Relaxed structures: β-Ga2O3/β-Al1.5In0.5O3 on β-Al0.5Ga1.5O3(001)

Each layer is strained to the substrate's lattice, and an alloy is one ordered cell. In a superlattice, the layers' middles were held while the interfaces relaxed.

A superlattice of the two layers (Al15Ga20In5O60), relaxed in r2SCAN:
100
Lattice="12.142 0 0 0 3.007 0 5.5565 0 28.4314" pbc="T T T"
O 8.018 1.504 0.499
O 1.734 0 0.652
Al 4.605 1.504 1.054
Al 10.824 0 1.2
O 5.475 0 1.404
O 11.728 1.504 1.414
Al 1.403 1.504 1.758
In 7.596 0 1.855
O 3.293 1.504 2.259
O 9.668 0 2.589
O 1.218 0 3.125
O 7.604 1.504 3.421
In 3.299 0 3.806
Al 9.479 1.504 3.996
O 5.393 0 4.254
O 11.311 1.504 4.252
Al 12.194 0 4.506
Al 6.262 1.504 4.574
O 9.21 0 5.139
O 2.886 1.504 5.169
O 6.754 1.504 6.223
O 12.572 0 6.253
Al 3.378 1.504 6.817
Al 9.588 0 6.885
O 4.254 0 7.14
O 10.471 1.504 7.127
Al 12.292 1.504 7.388
In 6.368 0 7.586
O 2.025 1.504 7.951
O 8.428 0 8.284
O 12.103 0 8.803
O 6.364 1.504 9.137
In 2.021 0 9.501
Al 8.239 1.504 9.699
O 4.135 0 9.947
O 10.06 1.504 9.96
Al 10.954 0 10.207
Al 5.005 1.504 10.255
O 7.979 0 10.834
O 13.731 1.504 10.867
O 5.514 1.504 11.888
O 11.357 0 11.96
Al 14.199 1.504 12.541
Al 8.362 0 12.57
O 2.947 0 12.783
O 9.253 1.504 12.859
Al 11.096 1.504 13.106
In 5.033 0 13.213
O 12.926 1.504 13.779
O 7.125 0 13.892
O 10.964 0 14.494
O 4.943 1.504 14.736
Ga 12.813 0 15.208
Ga 6.901 1.504 15.305
O 14.725 0 15.582
O 8.769 1.504 15.682
Ga 9.766 0 15.926
Ga 3.564 1.504 15.968
O 12.492 1.504 16.411
O 6.501 0 16.456
O 10.219 0 17.709
O 4.095 1.504 17.706
Ga 6.925 0 18.229
Ga 12.971 1.504 18.201
O 13.989 0 18.52
O 7.918 1.504 18.52
Ga 3.74 0 18.87
Ga 9.811 1.504 18.87
O 5.621 0 19.564
O 11.692 1.504 19.564
O 9.642 0 20.269
O 15.713 1.504 20.269
Ga 11.522 0 20.963
Ga 5.451 1.504 20.963
O 13.416 0 21.312
O 7.345 1.504 21.312
Ga 8.347 0 21.608
Ga 14.418 1.504 21.608
O 5.071 0 22.128
O 11.142 1.504 22.128
O 8.809 0 23.381
O 14.88 1.504 23.381
Ga 5.533 0 23.902
Ga 11.604 1.504 23.902
O 12.613 0 24.211
O 6.537 1.504 24.173
Ga 14.528 0 24.547
Ga 8.416 1.504 24.537
O 10.298 1.504 25.227
O 16.383 0 25.256
O 8.246 0 25.943
O 14.352 1.504 25.954
Ga 10.107 0 26.613
Ga 16.216 1.504 26.707
O 5.975 1.504 26.939
O 11.993 0 26.969
Ga 13.002 1.504 27.208
Ga 6.944 0 27.287
O 9.746 1.504 27.794
O 15.928 0 27.904
